Relaxed structures from a DFT study of MoO2Br2 adsorbed on Mo(110) precovered with 10.7 H per nm²

They can include metastable forms and reference structures, such as a clean host or a free molecule. Learned potentials proposed many of the starting structures, and made any amorphous part.

A slab (Br2H12Mo65O2), relaxed in rev-vdW-DF2 with the first 32 atoms held:
81
Lattice="10.9074 0 0 -3.6358 10.2836 0 0 0 22.5" pbc="T T F"
Mo 0 0 6
Mo 2.727 0 6
Mo 5.454 0 6
Mo 8.181 0 6
Mo -0.909 2.571 6
Mo 1.818 2.571 6
Mo 4.545 2.571 6
Mo 7.272 2.571 6
Mo -1.818 5.142 6
Mo 0.909 5.142 6
Mo 3.636 5.142 6
Mo 6.363 5.142 6
Mo -2.727 7.713 6
Mo 0 7.713 6
Mo 2.727 7.713 6
Mo 5.454 7.713 6
Mo 0.909 1.285 8.226
Mo 3.636 1.285 8.226
Mo 6.363 1.285 8.226
Mo 9.089 1.285 8.226
Mo 0 3.856 8.226
Mo 2.727 3.856 8.226
Mo 5.454 3.856 8.226
Mo 8.181 3.856 8.226
Mo -0.909 6.427 8.226
Mo 1.818 6.427 8.226
Mo 4.545 6.427 8.226
Mo 7.272 6.427 8.226
Mo -1.818 8.998 8.226
Mo 0.909 8.998 8.226
Mo 3.636 8.998 8.226
Mo 6.363 8.998 8.226
Mo 8.204 -0.001 10.448
Mo 7.302 2.619 10.44
Mo 6.387 5.147 10.448
Mo -2.719 7.714 10.443
Mo 5.456 7.707 10.438
Mo 1.772 10.225 10.404
Mo 10.9 0.015 10.464
Mo 1.855 2.547 10.496
Mo -0.908 2.573 10.487
Mo 4.558 2.552 10.481
Mo 0.922 5.131 10.465
Mo 3.659 5.115 10.481
Mo -1.789 5.154 10.468
Mo -0.002 7.688 10.47
Mo 2.728 7.708 10.462
Mo -0.912 10.269 10.458
Mo 6.413 1.173 12.46
Mo 4.605 6.437 12.645
Mo 7.321 6.446 12.611
Mo 3.669 8.947 12.612
Mo -1.785 8.97 12.614
Mo 6.37 8.993 12.628
Mo 0.932 1.235 12.652
Mo 0.061 3.831 12.669
Mo 2.778 3.83 12.694
Mo 8.172 3.811 12.717
Mo 1.855 6.343 12.669
Mo -0.878 6.376 12.671
Mo 0.967 8.986 12.669
Mo 9.079 1.213 12.786
Mo 3.697 1.256 12.779
Mo 5.527 3.92 12.754
H 9.57 2.939 13.715
H 8.597 5.553 13.718
H -0.493 8.033 13.676
H 2.242 8.003 13.693
H 4.942 8.098 13.746
H 7.682 8.084 13.687
H 2.088 0.292 13.762
H 10.451 0.315 13.753
H 1.294 2.89 13.767
H 0.384 5.511 13.8
H 3.148 5.518 13.775
H 5.883 5.784 13.81
O 4.119 2.934 14.063
O 6.854 3.73 14.36
Mo 5.982 1.98 14.562
Br 0.769 10.261 15.231
Br 8.184 1.042 15.484

A slab (Br2H12Mo65O2), relaxed in rev-vdW-DF2 with the first 32 atoms held:
81
Lattice="10.9074 0 0 -3.6358 10.2836 0 0 0 22.5" pbc="T T F"
Mo 0 0 6
Mo 2.727 0 6
Mo 5.454 0 6
Mo 8.181 0 6
Mo -0.909 2.571 6
Mo 1.818 2.571 6
Mo 4.545 2.571 6
Mo 7.272 2.571 6
Mo -1.818 5.142 6
Mo 0.909 5.142 6
Mo 3.636 5.142 6
Mo 6.363 5.142 6
Mo -2.727 7.713 6
Mo 0 7.713 6
Mo 2.727 7.713 6
Mo 5.454 7.713 6
Mo 0.909 1.285 8.226
Mo 3.636 1.285 8.226
Mo 6.363 1.285 8.226
Mo 9.089 1.285 8.226
Mo 0 3.856 8.226
Mo 2.727 3.856 8.226
Mo 5.454 3.856 8.226
Mo 8.181 3.856 8.226
Mo -0.909 6.427 8.226
Mo 1.818 6.427 8.226
Mo 4.545 6.427 8.226
Mo 7.272 6.427 8.226
Mo -1.818 8.998 8.226
Mo 0.909 8.998 8.226
Mo 3.636 8.998 8.226
Mo 6.363 8.998 8.226
Mo 5.474 0.007 10.446
Mo 4.586 2.593 10.417
Mo 7.285 2.59 10.443
Mo 8.172 0.005 10.456
Mo -0.894 2.556 10.473
Mo 1.832 2.561 10.47
Mo -1.803 5.142 10.475
Mo 0.906 5.132 10.457
Mo 3.65 5.141 10.457
Mo 6.374 5.147 10.454
Mo -0.009 7.701 10.494
Mo 2.734 7.709 10.459
Mo 5.443 7.713 10.463
Mo 8.184 7.693 10.461
Mo -3.617 10.282 10.468
Mo -0.908 10.255 10.474
Mo 3.699 1.266 12.601
Mo 9.101 1.272 12.6
Mo 2.774 3.785 12.635
Mo 5.519 3.838 12.63
Mo 1.868 6.287 12.637
Mo 7.312 6.395 12.64
Mo 6.352 8.948 12.608
Mo 6.407 1.236 12.678
Mo 0.057 3.841 12.684
Mo 8.247 3.84 12.656
Mo 4.57 6.393 12.681
Mo -0.831 6.454 12.735
Mo 0.978 8.909 12.653
Mo 3.651 8.994 12.687
Mo -1.812 9.065 12.718
Mo 0.899 1.23 12.792
H 3.042 7.432 13.594
H 4.122 2.915 13.672
H 6.788 2.918 13.724
H 9.524 2.924 13.742
H 3.121 5.362 13.735
H 7.612 7.995 13.697
H 10.104 0.265 13.773
H 1.324 2.942 13.785
H 0.397 5.506 13.816
H 5.849 5.49 13.754
H 8.595 5.525 13.753
H 5.005 8.16 13.758
O -0.429 8.261 14.065
O 1.396 0.046 14.397
Mo -0.307 10.277 14.631
Br 2.561 10.034 14.949
Br 3.48 1.676 16.411

A slab (Br2H12Mo65O2), relaxed in rev-vdW-DF2 with the first 32 atoms held:
81
Lattice="10.9074 0 0 -3.6358 10.2836 0 0 0 22.5" pbc="T T F"
Mo 0 0 6
Mo 2.727 0 6
Mo 5.454 0 6
Mo 8.181 0 6
Mo -0.909 2.571 6
Mo 1.818 2.571 6
Mo 4.545 2.571 6
Mo 7.272 2.571 6
Mo -1.818 5.142 6
Mo 0.909 5.142 6
Mo 3.636 5.142 6
Mo 6.363 5.142 6
Mo -2.727 7.713 6
Mo 0 7.713 6
Mo 2.727 7.713 6
Mo 5.454 7.713 6
Mo 0.909 1.285 8.226
Mo 3.636 1.285 8.226
Mo 6.363 1.285 8.226
Mo 9.089 1.285 8.226
Mo 0 3.856 8.226
Mo 2.727 3.856 8.226
Mo 5.454 3.856 8.226
Mo 8.181 3.856 8.226
Mo -0.909 6.427 8.226
Mo 1.818 6.427 8.226
Mo 4.545 6.427 8.226
Mo 7.272 6.427 8.226
Mo -1.818 8.998 8.226
Mo 0.909 8.998 8.226
Mo 3.636 8.998 8.226
Mo 6.363 8.998 8.226
Mo -2.718 7.705 10.448
Mo 2.735 7.701 10.446
Mo -3.628 10.272 10.448
Mo 1.826 10.274 10.445
Mo 4.531 10.256 10.414
Mo -0.884 2.568 10.491
Mo 1.826 2.592 10.473
Mo 4.548 2.564 10.474
Mo 7.285 2.552 10.483
Mo 0.925 5.148 10.455
Mo 3.651 5.138 10.467
Mo 6.378 5.121 10.468
Mo 9.091 5.125 10.473
Mo -0.006 7.714 10.453
Mo 5.458 7.708 10.462
Mo -0.911 10.275 10.469
Mo 3.734 1.241 12.608
Mo 9.156 1.198 12.643
Mo 1.879 6.409 12.635
Mo 7.304 6.365 12.64
Mo -0.83 6.461 12.617
Mo 3.672 8.944 12.635
Mo 6.389 8.942 12.595
Mo 0.953 8.989 12.644
Mo 1.008 1.23 12.698
Mo 6.437 1.25 12.651
Mo -0.05 3.843 12.685
Mo 2.74 3.781 12.704
Mo 5.505 3.824 12.682
Mo 4.576 6.369 12.671
Mo -1.781 9.02 12.691
Mo 8.237 3.873 12.801
H 4.96 0.328 13.745
H 7.701 0.287 13.697
H 4.076 2.904 13.737
H 0.474 5.624 13.719
H 7.665 7.988 13.653
H -0.489 8.093 13.748
H 2.226 8.083 13.737
H 4.956 8.051 13.721
H 6.759 2.897 13.79
H 3.119 5.496 13.757
H 5.85 5.486 13.786
H 8.601 5.749 13.783
O 1.223 2.922 14.009
O 9.531 3.768 14.405
Mo -0.574 2.026 14.672
Br 1.415 0.094 15.098
Br 8.902 1.099 16.419
